Relaxed structures from a DFT study of interstitial O at the intrinsic stacking fault on (111) in Ru (Fm-3m)

They can include metastable forms, forms that only their symmetry keeps from distorting, and reference structures, such as a clean host or a free molecule. Many lattices were held, and may come from another functional. Learned potentials proposed many of the starting structures, and made any amorphous part.

A periodic cell with the fault and a point defect at one site (1 O and 132 Ru atoms), relaxed in r2SCAN:
133
Lattice="8.0307 -4.6366 0 0 9.2731 0 0 0 23.9451" pbc="T T T"
Ru 4.015 -2.318 0.036
Ru 6.694 -2.319 0.041
Ru 0.001 0.001 0.038
Ru 2.676 0.001 0.038
Ru 5.353 0 0.036
Ru 1.339 2.317 0.038
Ru 4.014 2.317 0.041
Ru 6.693 2.319 0.036
Ru 0 4.636 0.036
Ru 2.677 4.636 0.036
Ru 5.354 4.636 0.036
Ru 1.339 6.956 0.041
Ru 5.353 -3.09 2.215
Ru 8.03 -3.091 2.213
Ru 4.017 -0.774 2.214
Ru 6.691 -0.773 2.215
Ru 2.678 1.546 2.213
Ru 5.355 1.547 2.215
Ru 1.339 3.865 2.214
Ru 4.017 3.864 2.215
Ru 6.691 3.863 2.214
Ru 0.001 6.181 2.215
Ru 2.676 6.181 2.215
Ru 1.339 8.499 2.213
Ru 6.693 -3.861 4.401
Ru 5.33 -1.532 4.387
Ru 8.028 -1.548 4.401
Ru 1.339 0.773 4.408
Ru 4.015 0.776 4.401
Ru 6.692 0.773 4.414
Ru 2.68 3.089 4.401
Ru 5.378 3.105 4.387
Ru 1.339 5.381 4.387
Ru 4.015 5.409 4.414
Ru 0.003 7.726 4.401
Ru 2.674 7.726 4.401
Ru 6.672 -2.306 6.558
Ru 0 0 6.558
Ru 2.677 0 6.558
Ru 5.356 0.013 6.575
Ru 8.019 -0.005 6.575
Ru 1.339 2.318 6.558
Ru 4.036 2.33 6.558
Ru 6.702 2.31 6.575
Ru 2.689 4.632 6.575
Ru 5.352 4.649 6.575
Ru 1.339 6.931 6.558
Ru 4.006 6.947 6.575
Ru 7.803 -2.96 8.674
Ru 2.905 1.677 8.674
Ru 1.339 8.237 8.674
Ru 5.33 -3.051 8.802
Ru 4.016 -0.773 8.808
Ru 6.645 -0.772 8.802
Ru 5.378 1.586 8.802
Ru 1.339 3.865 8.808
Ru 4.062 3.865 8.802
Ru 6.692 3.863 8.808
Ru 0.023 6.141 8.802
Ru 2.654 6.141 8.802
O 1.339 0.773 9.318
Ru 6.691 -3.855 10.979
Ru 5.346 -1.541 10.975
Ru 8.023 -1.548 10.979
Ru 4.017 0.781 10.979
Ru 6.692 0.773 10.967
Ru 2.685 3.088 10.979
Ru 5.362 3.096 10.975
Ru 1.339 5.4 10.975
Ru 4.015 5.409 10.967
Ru 0.007 7.722 10.979
Ru 2.671 7.722 10.979
Ru 1.339 0.773 11.241
Ru 5.351 -3.088 13.082
Ru 7.995 -3.07 13.14
Ru 4.019 -0.775 13.095
Ru 6.688 -0.772 13.082
Ru 5.357 1.549 13.082
Ru 2.713 1.566 13.14
Ru 1.339 3.867 13.095
Ru 4.019 3.864 13.082
Ru 6.689 3.862 13.095
Ru 0.002 6.178 13.082
Ru 2.676 6.178 13.082
Ru 1.339 8.459 13.14
Ru 5.351 -1.544 15.248
Ru 6.692 0.773 15.249
Ru 5.357 3.093 15.248
Ru 1.339 5.406 15.248
Ru 4.015 5.409 15.249
Ru 2.688 -1.543 15.253
Ru 1.339 0.773 15.267
Ru 4.019 0.762 15.253
Ru 0.007 3.099 15.253
Ru 2.67 3.099 15.253
Ru 8.02 3.093 15.253
Ru 6.689 5.399 15.253
Ru 6.694 -2.319 17.454
Ru 0.002 0.001 17.456
Ru 2.676 0.001 17.456
Ru 5.362 -0.002 17.456
Ru 8.028 0.008 17.456
Ru 1.339 2.317 17.456
Ru 4.014 2.318 17.454
Ru 6.687 2.312 17.456
Ru 2.679 4.644 17.456
Ru 5.346 4.635 17.456
Ru 4.021 6.949 17.456
Ru 1.339 6.956 17.454
Ru 5.356 -3.091 19.619
Ru 1.339 -0.773 19.622
Ru 4.017 -0.774 19.62
Ru 6.693 -0.775 19.619
Ru 0 1.546 19.622
Ru 2.677 1.546 19.622
Ru 5.352 1.546 19.619
Ru 1.339 3.865 19.62
Ru 4.015 3.862 19.619
Ru 6.691 3.863 19.62
Ru 0.001 6.184 19.619
Ru 2.676 6.184 19.619
Ru 6.692 -3.864 21.806
Ru 2.677 -1.546 21.806
Ru 5.354 -1.546 21.806
Ru 1.339 0.773 21.8
Ru 4.016 0.773 21.806
Ru 6.692 0.773 21.803
Ru 0 3.091 21.806
Ru 2.677 3.091 21.806
Ru 5.353 3.091 21.806
Ru 1.339 5.41 21.806
Ru 4.015 5.409 21.803
Ru 0 7.727 21.806

A periodic cell with the fault and a point defect at one site (1 O and 132 Ru atoms), relaxed in r2SCAN:
133
Lattice="8.0307 -4.6366 0 0 9.2731 0 0 0 23.9451" pbc="T T T"
Ru 6.693 -2.319 0.038
Ru 0 0.002 0.04
Ru 2.677 0 0.04
Ru 5.355 0.002 0.04
Ru 1.337 2.317 0.04
Ru 4.018 2.317 0.04
Ru 6.693 2.318 0.038
Ru 0 4.636 0.033
Ru 2.677 4.636 0.038
Ru 5.354 4.636 0.033
Ru 1.341 6.953 0.04
Ru 4.014 6.953 0.04
Ru 5.354 -3.089 2.22
Ru 1.34 -0.772 2.219
Ru 4.014 -0.772 2.219
Ru 6.691 -0.774 2.22
Ru 0.001 1.545 2.211
Ru 2.677 1.544 2.219
Ru 5.353 1.545 2.211
Ru 1.341 3.863 2.22
Ru 4.014 3.863 2.22
Ru 6.694 3.862 2.22
Ru 0 6.184 2.22
Ru 2.677 6.183 2.211
Ru 5.356 -1.547 4.395
Ru 8.019 -1.536 4.4
Ru 1.335 0.775 4.4
Ru 4.02 0.775 4.4
Ru 6.707 0.779 4.4
Ru 2.677 3.092 4.395
Ru 5.367 3.101 4.4
Ru 8.03 3.09 4.395
Ru 1.337 5.393 4.4
Ru 4.018 5.393 4.4
Ru 6.678 5.415 4.4
Ru 2.677 7.723 4.4
Ru 2.677 0 6.525
Ru 8.027 -4.615 6.586
Ru 6.711 -2.329 6.571
Ru 5.358 0.022 6.586
Ru 1.318 2.31 6.586
Ru 4.037 2.31 6.586
Ru 6.674 2.307 6.571
Ru 0 4.636 6.562
Ru 5.354 4.636 6.562
Ru 2.677 4.657 6.571
Ru 1.356 6.94 6.586
Ru 3.998 6.94 6.586
Ru 4.161 -0.857 8.655
Ru 2.677 1.713 8.655
Ru 1.194 8.416 8.655
Ru 5.359 -3.087 8.816
Ru 8.001 -3.074 8.783
Ru 6.692 -0.779 8.816
Ru 8.026 1.549 8.816
Ru 5.384 1.563 8.783
Ru 1.345 3.866 8.816
Ru 4.01 3.866 8.816
Ru 6.694 3.857 8.816
Ru 2.677 6.147 8.783
O 2.677 0 9.637
Ru 6.7 -3.864 10.976
Ru 5.361 -1.55 10.983
Ru 6.686 0.773 10.976
Ru 0.004 3.085 10.976
Ru 2.677 3.099 10.983
Ru 5.351 3.085 10.976
Ru 8.024 3.087 10.983
Ru 1.342 5.415 10.976
Ru 4.012 5.415 10.976
Ru 1.279 0.807 11.065
Ru 4.076 0.807 11.065
Ru 2.677 7.658 11.065
Ru 5.356 -3.093 13.092
Ru 8.014 -3.081 13.11
Ru 4.027 -0.78 13.118
Ru 6.695 -0.774 13.092
Ru 8.029 1.543 13.092
Ru 2.677 1.559 13.118
Ru 5.371 1.555 13.11
Ru 1.338 3.866 13.092
Ru 4.016 3.866 13.092
Ru 6.69 3.863 13.092
Ru 2.677 6.162 13.11
Ru 1.327 8.493 13.118
Ru 2.677 -1.539 15.252
Ru 5.36 -1.549 15.258
Ru 1.344 0.769 15.252
Ru 4.01 0.769 15.252
Ru 6.696 0.764 15.252
Ru 0.006 3.098 15.252
Ru 2.677 3.098 15.258
Ru 5.348 3.098 15.252
Ru 8.025 3.087 15.258
Ru 1.33 5.411 15.252
Ru 4.024 5.411 15.252
Ru 6.69 5.401 15.252
Ru 2.677 0 17.449
Ru 4.018 -2.319 17.455
Ru 6.695 -2.32 17.459
Ru 5.356 -0.002 17.455
Ru 1.34 2.32 17.455
Ru 4.015 2.32 17.455
Ru 6.69 2.317 17.459
Ru 0 4.636 17.459
Ru 2.677 4.639 17.459
Ru 5.354 4.636 17.459
Ru 8.03 4.634 17.455
Ru 1.337 6.954 17.455
Ru 5.355 -3.09 19.619
Ru 1.34 -0.772 19.623
Ru 4.015 -0.772 19.623
Ru 6.692 -0.774 19.619
Ru 0.001 1.545 19.62
Ru 2.677 1.544 19.623
Ru 5.354 1.545 19.62
Ru 1.34 3.864 19.619
Ru 4.014 3.864 19.619
Ru 6.693 3.862 19.619
Ru 0 6.183 19.619
Ru 2.677 6.182 19.62
Ru 2.677 -1.545 21.803
Ru 5.354 -1.545 21.804
Ru 1.34 0.772 21.803
Ru 4.015 0.772 21.803
Ru 6.694 0.772 21.806
Ru 0.001 3.092 21.806
Ru 2.677 3.09 21.804
Ru 5.354 3.092 21.806
Ru 1.337 5.408 21.806
Ru 4.017 5.408 21.806
Ru 6.691 5.408 21.806
Ru 0.001 7.728 21.804

A periodic cell with the fault and a point defect at one site (1 O and 132 Ru atoms), relaxed in r2SCAN:
133
Lattice="8.0307 -4.6366 0 0 9.2731 0 0 0 23.9451" pbc="T T T"
Ru 6.691 -2.318 0.036
Ru 0.001 0.001 0.034
Ru 2.677 0 0.037
Ru 5.353 0.001 0.034
Ru 8.029 0.001 0.036
Ru 1.338 2.318 0.037
Ru 4.016 2.318 0.037
Ru 6.694 2.319 0.036
Ru 2.677 4.635 0.034
Ru 5.356 4.638 0.036
Ru 1.338 6.953 0.036
Ru 4.016 6.953 0.036
Ru 5.354 -3.091 2.218
Ru 8.03 -3.089 2.207
Ru 4.014 -0.775 2.207
Ru 6.689 -0.771 2.215
Ru 2.677 1.545 2.213
Ru 5.355 1.548 2.207
Ru 1.336 3.864 2.207
Ru 4.018 3.864 2.207
Ru 6.696 3.866 2.215
Ru 0 6.182 2.218
Ru 2.677 6.178 2.215
Ru 1.34 8.498 2.207
Ru 6.694 -3.856 4.403
Ru 5.346 -1.548 4.403
Ru 8.008 -1.533 4.368
Ru 1.334 0.77 4.379
Ru 4.02 0.77 4.379
Ru 6.691 0.78 4.403
Ru 2.677 3.096 4.379
Ru 5.377 3.104 4.368
Ru 1.333 5.404 4.403
Ru 4.022 5.404 4.403
Ru 0.008 7.725 4.403
Ru 2.677 7.701 4.368
Ru 2.677 -0.066 6.512
Ru 1.282 2.351 6.512
Ru 4.072 2.351 6.512
Ru 6.698 -2.307 6.584
Ru 5.356 -0.001 6.577
Ru 8.023 -0.011 6.584
Ru 6.687 2.33 6.584
Ru 2.677 4.639 6.577
Ru 5.362 4.626 6.584
Ru 8.029 4.635 6.577
Ru 1.352 6.954 6.584
Ru 4.003 6.954 6.584
Ru 2.677 1.545 8.354
Ru 5.354 -3.091 8.805
Ru 8.007 -3.084 8.774
Ru 4.022 -0.797 8.774
Ru 6.694 -0.774 8.804
Ru 5.378 1.552 8.774
Ru 1.32 3.881 8.774
Ru 4.034 3.881 8.774
Ru 6.691 3.863 8.804
Ru 0 6.182 8.805
Ru 2.677 6.184 8.804
Ru 1.333 8.476 8.774
O 2.677 1.545 10.231
Ru 2.677 -1.546 10.978
Ru 5.36 -1.547 10.971
Ru 6.696 0.768 10.971
Ru 0 3.091 10.978
Ru 5.354 3.091 10.978
Ru 8.025 3.09 10.971
Ru 1.341 5.415 10.971
Ru 4.013 5.415 10.971
Ru 6.689 5.404 10.971
Ru 1.199 0.692 11.091
Ru 4.156 0.692 11.091
Ru 2.677 3.253 11.091
Ru 5.354 -3.091 13.091
Ru 8.006 -3.081 13.119
Ru 4.019 -0.799 13.119
Ru 6.696 -0.775 13.109
Ru 2.677 1.545 13.141
Ru 5.378 1.555 13.119
Ru 1.318 3.88 13.119
Ru 4.036 3.88 13.119
Ru 6.689 3.862 13.109
Ru 0 6.182 13.091
Ru 2.677 6.185 13.109
Ru 1.335 8.474 13.119
Ru 5.357 -1.547 15.258
Ru 8.027 -1.543 15.279
Ru 1.337 0.771 15.26
Ru 4.018 0.771 15.26
Ru 6.695 0.771 15.258
Ru 2.677 3.093 15.26
Ru 5.358 3.093 15.279
Ru 8.028 3.089 15.258
Ru 1.339 5.412 15.258
Ru 4.016 5.412 15.258
Ru 6.69 5.408 15.258
Ru 2.677 7.723 15.279
Ru 4.018 -2.317 17.462
Ru 6.693 -2.321 17.462
Ru 2.677 0.004 17.46
Ru 5.358 -0.002 17.464
Ru 1.342 2.316 17.46
Ru 4.012 2.316 17.46
Ru 6.692 2.316 17.462
Ru 0.003 4.638 17.462
Ru 2.677 4.641 17.464
Ru 5.352 4.638 17.462
Ru 8.027 4.634 17.464
Ru 1.337 6.956 17.462
Ru 5.354 -3.091 19.629
Ru 1.337 -0.772 19.624
Ru 4.017 -0.772 19.624
Ru 6.694 -0.774 19.624
Ru 0.001 1.544 19.624
Ru 2.677 1.545 19.631
Ru 5.354 1.544 19.624
Ru 1.34 3.864 19.624
Ru 4.014 3.864 19.624
Ru 6.691 3.863 19.624
Ru 0 6.182 19.629
Ru 2.677 6.183 19.624
Ru 6.692 -3.864 21.806
Ru 5.354 -1.546 21.806
Ru 8.03 -1.545 21.808
Ru 1.34 0.773 21.803
Ru 4.014 0.773 21.803
Ru 6.693 0.773 21.806
Ru 2.677 3.089 21.803
Ru 5.355 3.092 21.808
Ru 1.338 5.409 21.806
Ru 4.016 5.409 21.806
Ru 0 7.727 21.806
Ru 2.677 7.726 21.808

A periodic cell with the fault and a point defect at one site (1 O and 132 Ru atoms), relaxed in r2SCAN:
133
Lattice="8.0307 -4.6366 0 0 9.2731 0 0 0 23.9451" pbc="T T T"
Ru 6.691 -2.317 0.027
Ru 2.677 0 0.026
Ru 5.355 -0.001 0.028
Ru 8.028 0 0.027
Ru 1.338 2.318 0.026
Ru 4.016 2.318 0.026
Ru 6.694 2.32 0.027
Ru 2.677 4.637 0.028
Ru 5.356 4.637 0.027
Ru 1.339 6.952 0.027
Ru 4.015 6.952 0.027
Ru -0.001 9.272 0.028
Ru 5.354 -3.091 2.218
Ru 1.341 -0.774 2.21
Ru 4.013 -0.774 2.21
Ru 6.674 -0.762 2.198
Ru 0.001 1.548 2.21
Ru 2.677 1.545 2.215
Ru 5.353 1.548 2.21
Ru 1.337 3.862 2.21
Ru 4.017 3.862 2.21
Ru 6.711 3.874 2.198
Ru 0 6.182 2.218
Ru 2.677 6.161 2.198
Ru 6.692 -3.851 4.398
Ru 5.343 -1.553 4.398
Ru 8.008 -1.533 4.373
Ru 1.336 0.771 4.383
Ru 4.018 0.771 4.383
Ru 6.693 0.786 4.398
Ru 2.677 3.094 4.383
Ru 5.376 3.104 4.373
Ru 1.327 5.403 4.398
Ru 4.027 5.403 4.398
Ru 0.011 7.72 4.398
Ru 2.677 7.701 4.373
Ru 2.677 -0.249 6.491
Ru 1.123 2.442 6.491
Ru 4.231 2.442 6.491
Ru 6.675 -2.285 6.588
Ru 0 0 6.595
Ru 5.353 0 6.595
Ru 7.993 -0.002 6.588
Ru 6.71 2.352 6.588
Ru 2.677 4.636 6.595
Ru 5.392 4.635 6.588
Ru 1.359 6.922 6.588
Ru 3.995 6.922 6.588
O 2.677 1.545 7.179
Ru 5.354 -3.091 8.798
Ru 8.014 -3.111 8.814
Ru 4.04 -0.778 8.814
Ru 6.675 -0.763 8.802
Ru 5.37 1.526 8.814
Ru 1.347 3.887 8.814
Ru 4.007 3.887 8.814
Ru 6.71 3.874 8.802
Ru 0 6.182 8.798
Ru 2.677 6.161 8.802
Ru 1.313 8.495 8.814
Ru 2.677 1.545 9.096
Ru 5.358 -1.548 10.974
Ru 8.026 -1.543 10.976
Ru 1.308 0.755 11.012
Ru 4.046 0.755 11.012
Ru 6.696 0.77 10.974
Ru 2.677 3.126 11.012
Ru 5.359 3.094 10.976
Ru 8.026 3.089 10.974
Ru 1.339 5.414 10.974
Ru 4.015 5.414 10.974
Ru 6.688 5.406 10.974
Ru 2.677 7.721 10.976
Ru 5.354 -3.091 13.086
Ru 8.024 -3.088 13.09
Ru 4.016 -0.781 13.09
Ru 6.691 -0.772 13.085
Ru 2.677 1.545 13.106
Ru 5.361 1.549 13.09
Ru 1.332 3.867 13.09
Ru 4.022 3.867 13.09
Ru 6.693 3.864 13.085
Ru 0 6.182 13.086
Ru 2.677 6.18 13.085
Ru 1.338 8.492 13.09
Ru 6.69 -3.862 15.243
Ru 5.353 -1.548 15.243
Ru 8.027 -1.544 15.249
Ru 1.339 0.773 15.243
Ru 4.015 0.773 15.243
Ru 6.694 0.774 15.243
Ru 2.677 3.091 15.243
Ru 5.358 3.093 15.249
Ru 1.336 5.41 15.243
Ru 4.018 5.41 15.243
Ru 0 7.725 15.243
Ru 2.677 7.723 15.249
Ru 4.015 -2.317 17.443
Ru 6.694 -2.319 17.443
Ru 2.677 0.002 17.445
Ru 5.356 -0.001 17.446
Ru 1.34 2.317 17.445
Ru 4.014 2.317 17.445
Ru 6.691 2.317 17.443
Ru 0.002 4.635 17.443
Ru 2.677 4.638 17.446
Ru 5.352 4.635 17.443
Ru 8.029 4.635 17.446
Ru 1.338 6.956 17.443
Ru 5.354 -3.091 19.614
Ru 1.338 -0.773 19.61
Ru 4.016 -0.773 19.61
Ru 6.693 -0.773 19.613
Ru 0 1.545 19.61
Ru 2.677 1.545 19.612
Ru 5.354 1.545 19.61
Ru 1.339 3.864 19.61
Ru 4.015 3.864 19.61
Ru 6.692 3.863 19.613
Ru 0 6.182 19.614
Ru 2.677 6.182 19.613
Ru 6.693 -3.865 21.795
Ru 2.677 -1.545 21.798
Ru 5.354 -1.544 21.795
Ru 1.339 0.773 21.795
Ru 4.015 0.773 21.795
Ru 6.691 0.772 21.795
Ru 0.001 3.09 21.798
Ru 2.677 3.09 21.795
Ru 5.353 3.09 21.798
Ru 1.34 5.409 21.795
Ru 4.014 5.409 21.795
Ru 0 7.729 21.795

A periodic cell with the fault and a point defect at one site (1 O and 132 Ru atoms), relaxed in r2SCAN:
133
Lattice="8.0307 -4.6366 0 0 9.2731 0 0 0 23.9451" pbc="T T T"
Ru 6.663 -2.301 0.024
Ru 4.045 2.336 0.024
Ru 1.339 6.92 0.024
Ru 4.01 -2.309 0.053
Ru 5.343 0 0.053
Ru 6.698 2.328 0.053
Ru 0.005 4.627 0.053
Ru 2.672 4.627 0.053
Ru 5.365 4.637 0.053
O 1.339 0.773 1.141
Ru 5.366 -3.09 2.221
Ru 4.046 -0.79 2.25
Ru 6.698 -0.784 2.221
Ru 5.342 1.546 2.221
Ru 6.662 3.846 2.25
Ru 1.339 3.899 2.25
Ru 4.01 3.853 2.221
Ru 0.007 6.192 2.221
Ru 2.67 6.192 2.221
Ru 7.917 -3.025 2.331
Ru 2.791 1.611 2.331
Ru 1.339 8.369 2.331
Ru 2.69 -1.536 4.426
Ru 5.336 -1.535 4.449
Ru 4.014 0.757 4.426
Ru 6.692 0.773 4.443
Ru 0.015 3.098 4.426
Ru 2.662 3.098 4.426
Ru 5.372 3.101 4.449
Ru 8.018 3.101 4.426
Ru 1.339 5.389 4.449
Ru 4.016 5.409 4.443
Ru 6.694 5.393 4.426
Ru 1.339 0.773 4.481
Ru 4.025 -2.325 6.608
Ru 6.691 -2.317 6.615
Ru 2.68 -0.002 6.609
Ru 5.365 -0.005 6.608
Ru 1.339 2.322 6.609
Ru 4.017 2.319 6.615
Ru 6.683 2.312 6.608
Ru 0 4.648 6.608
Ru 2.678 4.648 6.608
Ru 5.344 4.631 6.608
Ru 8.028 4.635 6.609
Ru 1.339 6.953 6.615
Ru 5.357 -3.089 8.809
Ru 8.03 -3.09 8.809
Ru 4.015 -0.772 8.815
Ru 6.692 -0.776 8.809
Ru 2.678 1.546 8.809
Ru 5.351 1.547 8.809
Ru 1.339 3.863 8.815
Ru 4.016 3.861 8.809
Ru 6.693 3.864 8.815
Ru 0.003 6.184 8.809
Ru 2.674 6.184 8.809
Ru 1.339 8.499 8.809
Ru 2.678 -1.545 10.967
Ru 5.354 -1.545 10.968
Ru 1.339 0.773 10.968
Ru 4.016 0.772 10.967
Ru 6.692 0.773 10.973
Ru 0.001 3.092 10.967
Ru 2.676 3.092 10.967
Ru 5.354 3.091 10.968
Ru 8.03 3.092 10.967
Ru 1.339 5.409 10.968
Ru 4.016 5.409 10.973
Ru 6.692 5.408 10.967
Ru 5.354 -3.091 13.072
Ru 1.339 -0.772 13.071
Ru 4.015 -0.773 13.072
Ru 6.693 -0.773 13.072
Ru 0.001 1.545 13.071
Ru 2.677 1.545 13.071
Ru 5.354 1.545 13.072
Ru 1.339 3.864 13.072
Ru 4.015 3.864 13.072
Ru 6.693 3.864 13.072
Ru 0 6.183 13.072
Ru 2.677 6.183 13.072
Ru 6.692 -3.862 15.23
Ru 5.352 -1.544 15.23
Ru 8.029 -1.546 15.23
Ru 1.339 0.773 15.233
Ru 4.016 0.774 15.23
Ru 6.692 0.773 15.227
Ru 2.679 3.09 15.23
Ru 5.356 3.092 15.23
Ru 1.339 5.408 15.23
Ru 4.016 5.409 15.227
Ru 0.002 7.727 15.23
Ru 2.676 7.727 15.23
Ru 4.016 -2.317 17.433
Ru 6.693 -2.318 17.427
Ru 0 0 17.433
Ru 2.677 0 17.433
Ru 5.353 0 17.433
Ru 1.339 2.318 17.433
Ru 4.015 2.318 17.427
Ru 6.693 2.32 17.433
Ru 0.001 4.636 17.433
Ru 2.676 4.636 17.433
Ru 5.355 4.636 17.433
Ru 1.339 6.955 17.427
Ru 5.343 -3.085 19.6
Ru 8.03 -3.09 19.599
Ru 4.016 -0.773 19.594
Ru 6.682 -0.766 19.6
Ru 2.678 1.546 19.599
Ru 5.365 1.551 19.6
Ru 1.339 3.864 19.594
Ru 4.026 3.871 19.6
Ru 6.692 3.864 19.594
Ru -0.001 6.17 19.6
Ru 2.678 6.17 19.6
Ru 1.339 8.499 19.599
Ru 1.339 0.773 21.747
Ru 6.693 -3.848 21.8
Ru 5.372 -1.556 21.775
Ru 8.017 -1.553 21.8
Ru 4.015 0.789 21.8
Ru 6.692 0.773 21.784
Ru 2.691 3.083 21.8
Ru 5.336 3.081 21.775
Ru 1.339 5.43 21.775
Ru 4.016 5.409 21.784
Ru 0.014 7.72 21.8
Ru 2.663 7.72 21.8
Ru 2.789 -0.064 23.887
Ru 1.339 2.447 23.887
Ru 7.919 4.572 23.887

A periodic cell with the fault and a point defect at one site (1 O and 132 Ru atoms), relaxed in r2SCAN:
133
Lattice="8.0307 -4.6366 0 0 9.2731 0 0 0 23.9451" pbc="T T T"
Ru 4.027 -2.325 0.043
Ru 6.676 -2.31 0.031
Ru 2.692 0.01 0.031
Ru 5.354 0 0.042
Ru 1.355 2.327 0.031
Ru 4.004 2.312 0.043
Ru 6.693 2.3 0.031
Ru 2.677 4.637 0.042
Ru 5.339 4.646 0.031
Ru 0 4.65 0.043
Ru 1.338 6.937 0.031
O 0 0 1.66
Ru 5.356 -3.092 2.223
Ru 4.036 -0.806 2.232
Ru 6.711 -0.738 2.232
Ru 2.675 1.545 2.223
Ru 5.315 1.544 2.232
Ru 3.995 3.831 2.232
Ru 1.32 3.898 2.232
Ru 0 6.184 2.223
Ru 2.716 6.181 2.232
Ru 1.557 -0.899 2.34
Ru 0 1.797 2.34
Ru 6.475 3.738 2.34
Ru 5.364 -1.538 4.443
Ru 4.018 0.761 4.443
Ru 6.681 0.777 4.443
Ru 2.668 3.099 4.443
Ru 1.35 5.414 4.443
Ru 4.013 5.397 4.443
Ru 6.689 -3.862 4.458
Ru 2.696 -1.556 4.464
Ru 1.342 0.775 4.458
Ru 0 3.113 4.464
Ru 5.335 3.08 4.464
Ru 0 7.724 4.458
Ru 4.035 -2.329 6.626
Ru 6.694 -2.317 6.614
Ru 0 0 6.607
Ru 2.677 -0.002 6.614
Ru 5.354 0 6.602
Ru 1.337 2.319 6.614
Ru 3.997 2.307 6.626
Ru 6.691 2.32 6.614
Ru 2.677 4.637 6.602
Ru 5.354 4.634 6.614
Ru 0 4.659 6.626
Ru 1.34 6.956 6.614
Ru 5.352 -3.09 8.819
Ru 1.339 -0.773 8.818
Ru 4.017 -0.775 8.818
Ru 6.694 -0.771 8.818
Ru 0 1.546 8.818
Ru 2.679 1.547 8.819
Ru 5.351 1.546 8.818
Ru 1.337 3.866 8.818
Ru 4.015 3.861 8.818
Ru 6.692 3.864 8.818
Ru 0 6.18 8.819
Ru 2.68 6.183 8.818
Ru 6.694 -3.864 10.972
Ru 2.676 -1.545 10.97
Ru 5.355 -1.545 10.973
Ru 1.338 0.772 10.972
Ru 4.016 0.772 10.973
Ru 6.692 0.773 10.973
Ru 0 3.09 10.97
Ru 2.677 3.092 10.973
Ru 5.355 3.092 10.97
Ru 1.34 5.41 10.973
Ru 4.015 5.408 10.973
Ru 0 7.729 10.972
Ru 5.354 -3.091 13.073
Ru 1.339 -0.773 13.073
Ru 4.016 -0.773 13.072
Ru 6.692 -0.773 13.072
Ru 0 1.546 13.073
Ru 2.677 1.545 13.073
Ru 5.354 1.545 13.072
Ru 1.339 3.864 13.072
Ru 4.015 3.864 13.072
Ru 6.693 3.864 13.073
Ru 0 6.182 13.073
Ru 2.677 6.182 13.072
Ru 6.691 -3.863 15.23
Ru 2.675 -1.544 15.225
Ru 5.352 -1.544 15.23
Ru 1.34 0.774 15.23
Ru 4.018 0.774 15.23
Ru 6.692 0.77 15.23
Ru 0 3.088 15.225
Ru 2.679 3.093 15.23
Ru 5.357 3.093 15.225
Ru 1.339 5.407 15.23
Ru 4.013 5.41 15.23
Ru 0 7.726 15.23
Ru 4.014 -2.317 17.431
Ru 6.693 -2.318 17.427
Ru 0 0 17.431
Ru 2.677 -0.001 17.427
Ru 5.354 0 17.429
Ru 1.338 2.319 17.427
Ru 4.017 2.319 17.431
Ru 6.692 2.319 17.427
Ru 0 4.635 17.431
Ru 2.677 4.637 17.429
Ru 5.354 4.636 17.427
Ru 1.339 6.955 17.427
Ru 5.34 -3.083 19.577
Ru 1.341 -0.774 19.588
Ru 4.014 -0.767 19.603
Ru 6.688 -0.777 19.603
Ru 0 1.549 19.588
Ru 5.36 1.544 19.603
Ru 2.691 1.554 19.577
Ru 1.343 3.86 19.603
Ru 4.017 3.87 19.603
Ru 6.69 3.862 19.588
Ru 0 6.166 19.577
Ru 2.671 6.18 19.603
Ru 6.663 -3.846 21.763
Ru 5.349 -1.553 21.794
Ru 2.681 -1.548 21.785
Ru 1.369 0.79 21.763
Ru 4.011 0.781 21.794
Ru 6.702 0.772 21.794
Ru 0 3.096 21.785
Ru 2.682 3.083 21.794
Ru 5.35 3.089 21.785
Ru 1.329 5.409 21.794
Ru 4.02 5.418 21.794
Ru 0 7.693 21.763
Ru 0 0 23.685
